Relaxed structures from a DFT study of interstitial H near the interface of amorphous Al2O3 on amorphous InGaZnO4

They can include metastable forms and reference structures, such as a clean host or a free molecule. Learned potentials proposed many of the starting structures, and made any amorphous part.

A periodic cell (Al104Ga40HIn40O316Zn40, net moment 1 μB), relaxed in HSE06:
541
Lattice="11 11 0 -11 11 0 0 0 25.6374" pbc="T T T"
O 7.633 9.507 0.144
O -3.431 9.428 0.217
O 0.196 9.93 0.158
O 0.255 20.886 0.23
Ga -2.666 3.743 0.293
In 2.678 4.059 0.529
In 2.581 14.975 0.459
O -5.311 7.173 0.631
Zn 6.891 11.219 0.637
Zn 3.53 11.606 0.64
Zn -4.083 11.182 0.674
Zn -7.441 11.572 0.67
Ga -2.844 14.424 0.664
O 5.609 7.588 0.764
In -1.604 9.042 1.046
O -2.001 5.318 1.069
In -0.028 6.138 1.141
In -7.433 7.506 1.058
O 1.314 7.801 1.103
In 3.454 7.751 1.104
O -4.772 14.113 1.129
O -2.108 16.091 1.127
Ga 5.687 16.297 1.063
In -0.109 17.08 1.133
O 1.369 18.675 1.111
In -1.596 20.066 1.066
O 5.83 14.216 1.174
O 3.833 16.389 1.281
O 3.744 5.619 1.407
Ga 5.587 5.868 1.453
O -1.883 2.674 1.604
Zn 0.034 2.881 1.603
O -7.656 9.814 1.567
O 3.273 9.905 1.615
O 3.02 13.243 1.631
O -7.825 13.28 1.635
Zn 0.06 13.841 1.643
O 0.424 0.94 1.732
O 0.448 11.876 1.717
Zn -9.531 9.616 1.813
Zn 1.376 9.846 1.797
O -1.814 13.45 1.841
O 0.948 4.479 2.181
O 0.888 15.48 2.194
O -5.189 11.294 2.345
O 5.805 11.277 2.307
O -1.342 7.513 2.518
O -2.226 10.53 2.483
O 8.829 10.524 2.529
O -1.361 18.459 2.521
Ga -5.142 13.115 2.59
Ga 5.836 13.092 2.565
O -4.614 5.557 2.845
Zn -2.547 5.791 2.925
Zn -2.576 16.763 2.95
O -6.713 7.691 3.059
O 4.33 7.793 3.126
Ga -0.689 11.328 3.059
Ga 10.401 11.279 3.093
O -4.625 16.789 3.149
Ga 2.858 13.03 3.436
Ga -8.104 13.054 3.434
Zn -2.118 2.851 3.506
O 0.367 9.747 3.498
In -6.724 9.874 3.45
In 4.279 9.934 3.485
O 0.416 20.689 3.482
O 1.093 6.731 3.682
Zn -2.108 13.844 3.717
O 1.08 17.709 3.727
O 7.193 13.034 3.805
Ga -0.237 7.982 3.933
O -3.828 13.049 3.887
O 4.623 13.647 3.878
O -6.35 13.725 3.873
Ga 1.378 4.892 3.968
Zn 5.005 15.66 3.964
Ga 1.36 15.869 3.971
Ga -0.257 18.944 3.962
O -8.08 11.366 4.096
In -3.628 10.886 4.155
In 7.442 10.932 4.199
O 2.899 11.37 4.163
Zn -5.973 15.735 4.182
O -1.693 4.543 4.259
Zn 2.904 7.151 4.261
In -4.99 7.309 4.274
O 1.633 14.003 4.348
O -1.736 15.598 4.321
Zn 2.894 18.116 4.278
O 1.678 3.024 4.361
O -4.974 9.361 4.393
O -0.861 1.45 4.488
In 6.044 7.477 4.51
O 6 9.518 4.536
O -0.856 12.424 4.531
O 3.215 5.217 4.619
O 3.225 16.168 4.559
O -3.115 6.893 5.006
Zn -9.372 10.182 5.012
Zn 1.576 10.183 5.027
O -8.003 8.842 5.119
O 2.941 8.843 5.174
O -3.088 18.003 5.225
O -2.267 10.072 5.534
Ga -5.282 13.389 5.531
Ga 5.72 13.415 5.523
O 6.178 15.214 5.514
O 8.793 10.088 5.572
O -4.793 15.184 5.639
Zn 0.135 2.971 5.658
O -0.386 8.102 5.728
Zn 0.176 13.93 5.713
O -0.326 19.111 5.758
O 0.848 4.919 5.879
O 0.88 15.898 5.894
In -2.751 5.003 5.951
O -4.469 11.83 5.95
O 6.66 11.947 6.005
In -2.725 16.084 6.048
O -5.948 6.835 6.119
O 5.018 6.846 6.223
In 2.776 4.048 6.402
In 2.811 15.045 6.381
In -1.222 11.522 6.524
In 9.807 11.566 6.537
In -2.36 8.219 6.561
O -6.873 13.327 6.58
O 4.153 13.329 6.588
Zn 0.269 6.55 6.721
O -10.135 10.748 6.721
O 0.817 10.733 6.745
Zn 0.331 17.536 6.735
In -2.24 19.282 6.725
In -7.106 8.31 6.934
O -1.265 2.624 7.039
In 3.801 8.306 6.987
Zn -8.261 11.943 7.116
Zn 2.77 11.932 7.111
O -1.248 13.595 7.057
O 1.482 2.547 7.192
O 1.525 13.53 7.2
O -6.845 10.395 7.313
O 4.171 10.402 7.325
Zn -5.361 5.408 7.389
O -1.618 6.311 7.371
Zn -5.354 16.397 7.461
O -1.509 17.303 7.46
O 1.779 18.698 7.608
O 1.703 7.698 7.652
In -4.623 10.815 7.699
In 6.384 10.832 7.698
O -3.572 4.438 7.781
O -3.943 8.808 7.819
O 7.089 8.847 7.882
O -3.532 15.47 7.866
Ga 0.852 20.305 7.9
O 3.984 4.49 8.028
Ga 0.808 9.321 7.952
O 4 15.501 8.014
O -2.563 11.429 8.174
O 8.462 11.435 8.199
In -2.9 13.566 8.532
In 8.084 13.568 8.51
Ga -6.588 13.717 8.566
Ga 4.416 13.725 8.569
O -0.85 20.029 8.596
O -0.872 9.074 8.688
O -4.912 12.905 8.657
O 6.083 12.899 8.672
In 0.241 3.04 8.819
In 0.264 14.009 8.823
Zn -2.457 5.526 9.015
O -6.787 8.331 9.039
O 4.187 8.344 9.069
O -7.665 12.172 9.117
O 3.337 12.182 9.126
Zn -2.363 16.5 9.082
Ga -7.111 10.222 9.203
Ga 3.894 10.241 9.219
O -5.071 6.111 9.285
O 5.898 6.126 9.329
O -9.024 9.769 9.353
O 1.979 9.78 9.368
O -0.031 1.1 9.53
O -1.565 3.806 9.638
Zn 2.244 7.619 9.626
O -0.032 12.086 9.556
Zn 2.269 18.596 9.581
In -4.696 8.14 9.657
In 6.287 8.15 9.677
O -1.527 14.769 9.668
O -5.298 10.394 9.801
O 5.694 10.406 9.828
O 1.658 3.909 10.031
In -1.634 10.927 10.014
O 1.68 14.9 10.02
In 9.361 10.98 10.055
Zn -9.333 11.518 10.133
Ga -1 18.911 10.126
O -2.674 7.064 10.24
Ga -1.018 7.918 10.183
Zn 1.671 11.521 10.152
O -2.654 18.06 10.246
Ga 4.688 5.289 10.404
O 0.483 6.942 10.435
O -6.489 14.431 10.39
O 4.525 14.44 10.385
Ga 4.709 16.298 10.376
O 0.498 17.932 10.395
Zn -4.865 12.257 10.562
Zn 6.123 12.272 10.574
O -2.913 12.504 10.606
O 8.073 12.542 10.617
O 3.206 6.425 10.794
O 3.227 17.428 10.77
Ga 2.856 3.025 11.197
Ga 2.874 14.027 11.2
O -1.264 9.38 11.347
O -1.238 20.379 11.29
In 1.197 5.34 11.632
In 1.194 16.325 11.604
In -1.808 2.881 11.741
O -8.83 12.416 11.715
O 2.186 12.422 11.725
In -1.799 13.836 11.755
O -7.61 9.368 11.856
O 3.385 9.355 11.869
O -5.554 5.938 12.037
Zn -3.458 6.286 11.987
Ga -6.771 7.522 11.988
Ga 4.222 7.515 12.005
O -5.099 8.485 11.961
O 5.893 8.48 11.961
Zn -3.457 17.267 11.978
O 5.435 5.931 12.061
O -5.745 12.218 12.247
O -0.06 3.718 12.277
O 5.242 12.224 12.258
O -0.045 14.686 12.266
O -2.894 4.532 12.411
Zn -5.996 10.331 12.413
Zn 4.995 10.333 12.411
O -2.886 15.511 12.399
O 2.838 4.255 12.531
O 2.843 15.268 12.522
O -0.875 1.091 12.764
O -0.865 12.079 12.804
Ga 0.945 1.267 13.065
Ga -1.205 8.943 13.149
Ga 0.957 12.27 13.071
Ga -1.202 19.93 13.09
O -2.699 7.756 13.237
O -2.7 18.757 13.208
Ga -8.71 9.119 13.339
Ga 2.288 9.107 13.353
Zn 4.357 15.902 13.441
O 0.546 19.279 13.418
Zn 4.35 4.886 13.455
O 3.259 7.352 13.535
O 0.543 8.28 13.456
O 3.268 18.363 13.519
O 0.598 16.614 13.641
O 0.608 5.622 13.678
Ga -5.057 13.032 13.703
Ga 5.939 13.039 13.707
Ga -4.311 8.437 13.778
Ga 6.69 8.434 13.767
O -3.207 13.178 13.788
O 7.789 13.188 13.789
O -9.473 10.749 13.928
O 1.552 10.753 13.924
O -5.121 14.833 14.035
O 5.874 14.84 14.036
Al 0.062 4.007 14.066
Al -3.246 4.062 14.072
O -4.754 10.185 14.081
O 6.251 10.182 14.075
Al 0.071 14.997 14.05
Al -3.239 15.051 14.063
O 1.004 2.536 14.34
O 1.027 13.54 14.343
O -1.506 9.932 14.645
O 9.487 9.939 14.573
Al 0.657 17.982 14.645
Al 0.65 6.989 14.689
O -1.556 3.825 14.849
In -1.691 12.057 14.802
In 9.308 12.068 14.779
O -1.546 14.818 14.839
O -3.528 5.581 15.048
O -3.523 16.571 15.04
O -7.896 9.231 15.119
O 3.126 9.23 15.125
O -5.259 7.604 15.225
O 5.751 7.598 15.222
Al -7.352 7.507 15.33
Al 3.65 7.503 15.342
O 4.132 5.694 15.361
O -5.684 12.446 15.381
O 5.327 12.445 15.387
O 4.133 16.699 15.35
O -0.796 18.236 15.589
O -0.791 7.239 15.653
Al -9.063 10.432 15.671
Al 1.965 10.443 15.66
Al -4.817 10.928 15.681
Al 6.194 10.925 15.675
O 1.979 17.774 15.744
O 3.075 3.401 15.845
Al -5.167 5.681 15.828
O 1.984 6.775 15.777
O 3.087 14.407 15.846
Al -5.163 16.676 15.822
Al -2.351 17.486 16.05
Al -1.171 19.97 16.024
Al 1.402 2.524 16.089
O 0.673 4.265 16.118
Al 2.457 5.045 16.101
Al -2.362 6.493 16.068
Al -1.162 8.975 16.123
Al 1.421 13.529 16.09
O 0.681 15.27 16.111
Al 2.462 16.053 16.089
O -3.18 11.316 16.225
O 7.835 11.306 16.219
O -8.772 11.997 16.319
O 2.262 12.004 16.316
O -0.477 1.873 16.446
O -2.82 8.243 16.371
O 8.198 8.243 16.358
O 0.493 9.664 16.372
Al -6.403 13.756 16.419
Al 4.606 13.76 16.42
O 0.448 20.662 16.385
O -0.457 12.876 16.454
Al -1.175 3.571 16.666
Al -1.159 14.579 16.657
O -5.474 9.748 16.798
O 5.543 9.741 16.793
O -5.247 15.092 16.783
O 5.754 15.097 16.782
Al -4.498 8.209 16.929
Al 6.521 8.208 16.924
O -2.07 5.137 17.202
O -2.909 13.809 17.224
O 8.078 13.803 17.242
O -2.056 16.145 17.192
O -7.037 7.663 17.287
O 3.969 7.659 17.302
O -4.345 6.381 17.365
O -4.33 17.381 17.355
Al -3.712 4.317 17.622
Al -3.7 15.321 17.604
O -8.291 10.157 17.69
O 2.742 10.167 17.702
Al -6.824 9.31 17.836
Al 4.199 9.307 17.839
Al 7.908 12.146 17.771
Al -3.103 12.161 17.771
O 2.53 5.205 17.871
O -6.724 12.918 17.923
O 4.307 12.936 17.934
O 2.533 16.219 17.855
O 1.529 2.573 18.073
Al 1.002 9.586 18.076
Al -8.384 12.045 18.149
Al 2.647 12.059 18.143
O 1.546 13.579 18.062
Al 0.968 20.574 18.097
Al 2.727 6.875 18.329
Al 2.738 17.879 18.333
O -0.683 3.507 18.502
O -0.827 9.091 18.501
O -0.674 14.511 18.491
Al 1.151 4.303 18.632
O 1.369 7.95 18.557
O -4.518 11.543 18.636
O 6.492 11.527 18.64
Al -0.106 12.794 18.635
Al 1.159 15.312 18.617
O 1.378 18.943 18.569
O -0.804 20.085 18.6
Al -0.114 1.791 18.664
O -4.274 8.485 18.707
O 6.745 8.486 18.703
O -1.671 11.817 18.737
O -10.142 11.202 18.844
O 0.869 11.206 18.821
O 9.327 11.812 18.759
O 0.117 5.744 18.879
O 0.12 16.747 18.884
Al -3.797 6.778 19.14
Al -3.792 17.776 19.136
Al -1.543 5.046 19.204
Al -1.528 16.038 19.217
O -3.53 4.739 19.33
O -2.058 6.833 19.315
Al -0.308 7.434 19.252
O -3.532 15.724 19.316
O -2.058 17.814 19.346
Al -0.303 18.429 19.289
Al -5.907 12.495 19.455
Al 5.128 12.503 19.468
O -6.462 9.343 19.614
O 4.558 9.343 19.623
Al -1.524 10.299 19.619
Al 9.487 10.305 19.664
Al -4.629 9.961 19.771
Al 6.387 9.958 19.778
O 3.441 6.742 19.947
O -7.681 11.872 19.887
O 3.347 11.883 19.879
O 3.481 17.739 19.935
O 1.881 4.244 20.347
O 5.921 6.374 20.305
O 1.907 15.253 20.312
O -5.041 6.381 20.35
O 0.462 12.921 20.442
O -5.069 13.797 20.431
O 6.001 13.796 20.447
O 0.452 1.915 20.464
O -3.01 10.168 20.474
O 7.993 10.17 20.498
Al -6.148 7.763 20.722
Al 4.84 7.763 20.716
Al -10.032 11.198 20.734
Al 0.976 11.197 20.698
Al -4.859 15.606 20.724
O 2.069 9.749 20.826
Al 6.164 15.619 20.782
O -1.225 4.707 20.931
O -8.954 9.75 20.853
Al -7.259 10.447 20.943
Al 3.755 10.467 20.928
O -5.452 11.335 20.851
O 5.577 11.345 20.874
O -1.188 15.671 20.943
O 0.107 7.473 20.977
O -0.555 10.359 21.043
Al 2.967 16.478 21.046
O 0.111 18.462 21.009
Al 2.945 5.479 21.066
O -0.57 21.384 21.105
O -4.798 8.776 21.424
O 6.214 8.758 21.434
Al 1.333 14.016 21.445
Al 1.302 3.007 21.482
O 4.387 15.561 21.628
O 4.375 4.597 21.686
Al 1.658 8.167 21.748
Al 0.052 5.786 21.794
Al -4.437 12.624 21.779
Al 6.624 12.665 21.798
Al 0.086 16.769 21.827
Al 1.656 19.168 21.77
O 3.617 8.234 21.994
O -7.372 8.271 21.989
Al -3.414 9.611 22.101
Al 7.588 9.617 22.121
O 1.863 17.31 22.139
O 1.815 6.286 22.151
O -2.795 13.308 22.16
O 8.277 13.355 22.244
O -3.798 15.894 22.18
O -3.811 4.843 22.3
Al -2.158 15.152 22.33
Al -2.113 4.208 22.391
O 1.003 11.444 22.501
O -9.999 11.455 22.547
O 2.712 13.429 22.465
O -8.319 13.467 22.531
O 0.435 3.984 22.635
O 0.585 15.042 22.63
O 3.859 10.93 22.732
Al -0.404 10.226 22.828
O -7.144 10.932 22.751
Al 4.149 14.346 22.894
Al -6.857 14.362 22.942
Al -0.402 21.23 22.883
O -1.953 9.062 22.951
O 9.037 9.055 22.99
O -4.04 11.072 22.965
O 7.017 11.125 22.978
O -1.225 5.94 23.062
O -5.423 13.334 23.098
O 5.607 13.36 23.114
O -1.192 16.953 23.079
O 0.741 8.845 23.237
Al 2.46 11.843 23.273
Al -8.534 11.85 23.315
O 0.741 19.834 23.285
O -5.973 6.443 23.59
Al -6.865 7.904 23.617
Al 4.139 7.98 23.635
Al -4.425 16.787 23.565
Al -4.43 5.745 23.7
O 5.053 6.525 23.696
Al -1.734 7.458 23.735
Al -5.654 10.817 23.713
Al 5.359 10.906 23.683
Al -2.235 12.762 23.776
Al -1.726 18.447 23.764
Al 8.706 12.719 23.858
O -1.637 14.49 23.992
O -0.997 11.523 24.089
O -1.672 3.545 24.198
O -3.427 7.147 24.172
O -5.652 9.116 24.238
O 5.389 9.194 24.168
O 9.986 11.513 24.175
O -3.428 18.124 24.226
Al 0.128 3.903 24.331
Al 0.07 14.921 24.279
O 2.805 8.146 24.747
O -6.892 14.458 24.723
O 4.064 14.476 24.66
O -4.307 15.376 24.71
O 2.819 19.027 24.755
O 2.121 11.56 24.936
Al -5.213 13.595 24.948
Al 0.998 8.43 24.982
O -8.849 11.52 24.975
Al 5.729 13.665 25.016
Al 1.03 19.363 25.015
O -4.312 4.592 25.092
Al 6.556 8.287 25.135
O 1.038 5.106 25.225
O -0.75 7.647 25.2
Al -4.457 8.197 25.171
O -5.764 11.796 25.213
O 5.19 11.831 25.206
O -3.375 12.876 25.151
O 7.509 12.964 25.17
O 0.967 16.103 25.222
O 0.552 2.532 25.324
O 0.486 13.557 25.333
O -0.766 18.624 25.256
Al 0.397 11.741 25.426
Al 0.435 0.72 25.493
H -4.686 15.791 25.521
